Relaxed structures: Pm-3n W(111) on R-3m Y2C(0001)

1 cell of W(111) on 4 of Y2C(0001), with [01-1] along [1-210]; the film is strained by +1.4% and +1.4% in the plane and −1.1% along its normal. The learned potential PET-MAD placed the film on the substrate, for up to three pairs of terminations. DFT then relaxed up to 6 Å on each side of the interface, with the rest of the substrate held and the rest of the film rigid, and the same atoms of each slab alone.

The strained slab of Pm-3n W(111) alone (W32), relaxed in r2SCAN+rVV10:
32
Lattice="7.2204 0 0 -3.6102 6.253 0 0 0 24" pbc="T T F"
W 4.257 0.244 6.868
W 1.204 3.572 6.864
W 3.451 5.509 6.863
W 1.765 1.022 7.371
W 6.199 1.542 8.046
W 3.612 3.175 8.039
W -0.9 4.599 8.041
W 1.769 5.191 8.852
W 3.547 1.061 9.517
W 0.841 2.544 9.52
W -2.697 5.713 9.52
W 5.378 3.106 10.199
W 6.285 0.505 10.944
W 2.673 3.62 10.94
W -0.042 5.194 10.945
W 1.77 1.022 11.671
W 4.481 1.554 12.386
W -0.048 3.105 12.385
W 4.484 4.658 12.386
W 1.768 5.192 13.091
W -0.008 1.001 13.804
W 2.638 2.569 13.804
W -0.936 5.749 13.806
W 5.379 3.11 14.493
W 4.534 0.493 15.293
W 0.848 3.684 15.287
W 3.539 5.148 15.291
W 1.77 1.023 15.971
W -0.821 1.709 16.518
W 3.649 2.926 16.515
W -1.127 4.693 16.52
W 1.767 5.194 17.131

The interface (C8W32Y16), relaxed in r2SCAN+rVV10:
56
Lattice="7.2204 0 0 -3.6102 6.253 0 0 0 34.56" pbc="T T F"
Y 0.017 2.097 6.788
Y 3.627 2.097 6.788
Y -1.788 5.223 6.788
Y 1.822 5.223 6.788
C 1.82 1.056 8.082
C 5.43 1.056 8.082
C 0.014 4.183 8.082
C 3.625 4.183 8.082
Y 0.02 0.013 9.467
Y 3.63 0.013 9.467
Y -1.785 3.139 9.467
Y 1.825 3.139 9.467
Y 3.619 4.176 12.814
Y 1.845 1.03 12.878
Y 5.395 1.033 12.879
Y 0.009 4.209 12.879
C 1.836 3.119 14.089
C -1.796 3.157 14.089
C 3.599 6.246 14.09
C 3.62 0.005 14.29
Y 0.01 2.09 15.438
Y 3.712 2.18 15.595
Y 1.845 5.091 15.597
Y -1.921 5.253 15.599
W 3.622 0.011 17.586
W 6.531 0.505 18.155
W 1.741 2.267 18.157
W -1.01 3.491 18.164
W 3.621 4.173 18.55
W 1.815 0.02 19.423
W 4.545 1.556 19.424
W 0.901 4.684 19.416
W 0.014 2.088 20.24
W 2.75 2.625 20.867
W -1.819 4.187 20.87
W 2.721 5.704 20.869
W 3.623 0.002 21.579
W 0.924 0.531 22.302
W 5.431 2.076 22.304
W 0.902 3.654 22.306
W 3.622 4.171 23.01
W 5.423 0.006 23.745
W 2.72 1.558 23.745
W -0.885 4.696 23.745
W 0.012 2.089 24.478
W 4.537 2.664 25.156
W 1.858 4.134 25.154
W -2.747 5.716 25.156
W 3.624 0.006 25.812
W 6.293 0.6 26.619
W 1.781 2.015 26.62
W -0.804 3.655 26.624
W 3.621 4.178 27.346
W 4.216 1.628 27.796
W 1.117 4.954 27.804
W -1.672 5.958 27.8

The strained slab of Pm-3n W(111) alone (W32), relaxed in r2SCAN+rVV10:
32
Lattice="7.2204 0 0 -3.6102 6.253 0 0 0 24" pbc="T T F"
W 3.613 0.014 6.847
W 6.53 0.486 7.514
W 1.76 2.281 7.515
W -1.029 3.502 7.521
W 3.616 4.178 8.034
W 1.846 0.046 8.701
W 4.543 1.518 8.7
W 0.858 4.706 8.701
W 0.01 2.092 9.527
W 2.745 2.621 10.202
W -1.817 4.199 10.207
W 2.703 5.711 10.206
W 3.619 0.007 10.909
W 0.919 0.538 11.622
W 5.428 2.078 11.624
W 0.897 3.657 11.627
W 3.617 4.175 12.339
W 5.419 0.01 13.074
W 2.716 1.563 13.074
W -0.89 4.7 13.074
W 0.007 2.093 13.807
W 4.533 2.669 14.485
W 1.854 4.138 14.483
W -2.752 5.72 14.485
W 3.62 0.011 15.141
W 6.289 0.604 15.948
W 1.776 2.02 15.949
W -0.809 3.66 15.953
W 3.617 4.182 16.675
W 4.212 1.633 17.125
W 1.113 4.959 17.133
W -1.677 5.963 17.129
